Relaxed structures: Pm-3n Mo3Ge(111) on P63/mmc Hf2S(0001)

1 cell of Mo3Ge(111) on 4 of Hf2S(0001), with [01-1] along [11-20]; the film is strained by −3.5% and −3.5% in the plane and +3.1% along its normal. The learned potential PET-MAD placed the film on the substrate, for up to three pairs of terminations. DFT then relaxed up to 6 Å on each side of the interface, with the rest of the substrate held and the rest of the film rigid, and the same atoms of each slab alone.

The interface (9 Ge, 16 Hf, 27 Mo and 8 S atoms), relaxed in r2SCAN+rVV10:
60
Lattice="6.7315 0 0 -3.3657 5.8296 0 0 0 38.4" pbc="T T F"
S 1.681 2.911 7.192
S 5.047 2.911 7.192
S -0.002 5.826 7.192
S 3.364 5.826 7.192
Hf 0.001 1.941 8.726
Hf 3.367 1.941 8.726
Hf -1.682 4.855 8.726
Hf 1.684 4.855 8.726
Hf 1.683 0.971 11.136
Hf 5.048 0.971 11.136
Hf 0 3.886 11.136
Hf 3.366 3.886 11.136
S 3.365 5.828 12.849
S -1.665 2.903 12.896
S 1.682 2.934 12.896
S -0.018 5.817 12.895
Hf 5.06 0.893 14.605
Hf 1.609 0.996 14.606
Hf 3.423 3.934 14.606
Hf -0.001 3.884 14.703
Hf 3.361 1.938 16.748
Hf -0.313 1.972 17.194
Hf 1.801 4.569 17.194
Hf -1.503 5.106 17.192
Mo 4.271 0.603 18.991
Mo 1.745 1.823 18.993
Mo 4.073 3.395 18.99
Ge 3.362 5.822 19.418
Mo -0.829 2.444 20.346
Mo 1.657 3.878 20.349
Mo -0.827 5.315 20.346
Ge 3.365 1.938 21.154
Mo 0.826 1.436 21.814
Mo -2.531 4.388 21.814
Mo 1.704 5.821 21.811
Ge 0 3.881 22.544
Mo 2.52 0.477 23.295
Mo 5.052 1.939 23.297
Mo 2.522 3.398 23.294
Ge 3.363 5.824 24.03
Mo 0.84 2.423 24.754
Mo -1.682 3.883 24.754
Mo 0.838 5.338 24.752
Ge 3.365 1.938 25.488
Mo 1.688 0.001 26.222
Mo 5.88 1.453 26.219
Mo 2.524 4.36 26.22
Ge 0 3.882 26.957
Mo 4.2 0.491 27.668
Mo 1.696 1.939 27.665
Mo 4.199 3.384 27.666
Ge 3.368 5.824 28.349
Mo -0.793 2.395 29.168
Mo 1.686 3.937 29.172
Mo -0.891 5.311 29.17
Ge 3.365 1.936 29.875
Mo 5.101 0.081 30.512
Mo 0.892 1.367 30.514
Mo 4.11 4.355 30.513
Ge -0.003 3.879 31.249

The strained slab of Pm-3n Mo3Ge(111) alone (9 Ge and 27 Mo atoms), relaxed in r2SCAN+rVV10:
36
Lattice="6.7315 0 0 -3.3657 5.8296 0 0 0 25.6" pbc="T T F"
Mo 4.264 0.705 6.598
Mo 1.857 1.723 6.604
Mo 3.978 3.394 6.631
Ge 6.715 0.009 7.212
Mo -0.916 2.503 7.966
Mo 1.636 3.771 7.964
Mo -0.734 5.334 7.976
Ge 3.362 1.932 8.833
Mo 0.776 1.432 9.468
Mo -2.51 4.421 9.478
Mo 1.711 5.764 9.467
Ge -0.005 3.87 10.187
Mo 2.499 0.469 10.928
Mo 5.053 1.921 10.927
Mo 2.519 3.404 10.925
Ge 3.357 5.817 11.687
Mo 0.835 2.416 12.393
Mo -1.687 3.875 12.393
Mo 0.833 5.33 12.391
Ge 3.36 1.931 13.126
Mo 5.875 1.446 13.858
Mo 2.519 4.352 13.858
Mo -1.682 5.824 13.861
Ge -0.005 3.875 14.596
Mo 4.195 0.484 15.306
Mo 1.692 1.932 15.304
Mo 4.194 3.377 15.304
Ge 3.363 5.817 15.987
Mo -0.798 2.387 16.807
Mo 1.681 3.929 16.811
Mo -0.896 5.304 16.809
Ge 3.36 1.929 17.514
Mo 5.096 0.074 18.151
Mo 0.887 1.36 18.152
Mo 4.106 4.348 18.152
Ge -0.008 3.872 18.888

The interface (9 Ge, 16 Hf, 27 Mo and 8 S atoms), relaxed in r2SCAN+rVV10:
60
Lattice="6.7315 0 0 -3.3657 5.8296 0 0 0 38.4" pbc="T T F"
S 1.681 2.911 7.447
S 5.047 2.911 7.447
S -0.002 5.826 7.447
S 3.364 5.826 7.447
Hf 0.001 1.941 8.982
Hf 3.367 1.941 8.982
Hf -1.682 4.855 8.982
Hf 1.684 4.855 8.982
Hf 1.683 0.971 11.391
Hf 5.048 0.971 11.391
Hf 0 3.886 11.391
Hf 3.366 3.886 11.391
S -0.002 0.017 13.146
S -1.682 2.915 13.124
S 1.701 2.909 13.146
S -0.012 5.818 13.147
Hf 1.685 0.972 14.902
Hf 4.999 0.996 14.871
Hf 0.006 3.829 14.871
Hf 3.413 3.918 14.871
Hf 1.686 4.859 17.142
Hf -0.033 1.645 17.409
Hf 3.129 2.123 17.409
Hf -1.404 4.977 17.405
Ge -1.678 2.917 19.05
Mo 4.177 0.387 19.485
Mo 0.956 3.42 19.48
Mo 3.301 4.94 19.485
Ge 1.688 0.971 19.846
Mo -0.803 1.416 20.947
Mo 3.316 2.908 20.945
Mo -0.814 4.425 20.947
Ge 1.69 4.86 21.689
Mo 3.352 0.963 22.378
Mo 0.867 2.42 22.378
Mo -2.516 5.369 22.378
Ge -1.678 2.917 23.09
Mo 5.895 0.488 23.862
Mo 2.527 3.406 23.863
Mo 0.008 4.857 23.861
Ge 1.691 0.974 24.587
Mo 4.215 1.462 25.321
Mo 0.008 2.916 25.321
Mo -2.516 4.372 25.319
Ge 1.692 4.861 26.055
Mo -0.005 0.969 26.78
Mo 2.537 2.446 26.782
Mo -0.824 5.335 26.78
Ge -1.675 2.918 27.531
Mo 4.238 0.47 28.247
Mo 0.852 3.433 28.246
Mo 3.348 4.85 28.249
Ge 1.693 0.977 28.843
Mo -0.802 1.48 29.728
Mo 3.374 2.878 29.73
Mo -0.863 4.398 29.731
Ge 1.696 4.856 30.581
Mo 3.281 0.834 31.006
Mo 1.022 2.403 31.008
Mo -2.578 5.514 31.009

The strained slab of Pm-3n Mo3Ge(111) alone (9 Ge and 27 Mo atoms), relaxed in r2SCAN+rVV10:
36
Lattice="6.7315 0 0 -3.3657 5.8296 0 0 0 25.6" pbc="T T F"
Ge -1.674 2.922 6.696
Mo 4.151 0.378 7.407
Mo 0.992 3.416 7.4
Mo 3.302 4.97 7.394
Ge 1.686 0.976 8.041
Mo 5.821 1.425 8.778
Mo 3.38 3.003 8.78
Mo -0.762 4.325 8.781
Ge 1.693 4.864 9.585
Mo 3.348 0.986 10.277
Mo 0.854 2.406 10.277
Mo -2.492 5.36 10.272
Ge -1.677 2.918 10.972
Mo 5.908 0.494 11.73
Mo 2.53 3.398 11.731
Mo 0.003 4.866 11.73
Ge 1.693 0.976 12.473
Mo 4.217 1.465 13.207
Mo 0.01 2.919 13.207
Mo -2.514 4.375 13.204
Ge 1.694 4.864 13.94
Mo -0.003 0.972 14.665
Mo 2.539 2.449 14.667
Mo -0.822 5.337 14.666
Ge -1.673 2.921 15.417
Mo 4.24 0.472 16.132
Mo 0.854 3.436 16.131
Mo 3.35 4.853 16.134
Ge 1.695 0.98 16.729
Mo -0.8 1.482 17.614
Mo 3.376 2.881 17.615
Mo -0.861 4.401 17.616
Ge 1.698 4.859 18.466
Mo 3.283 0.837 18.892
Mo 1.024 2.406 18.893
Mo -2.575 5.517 18.894
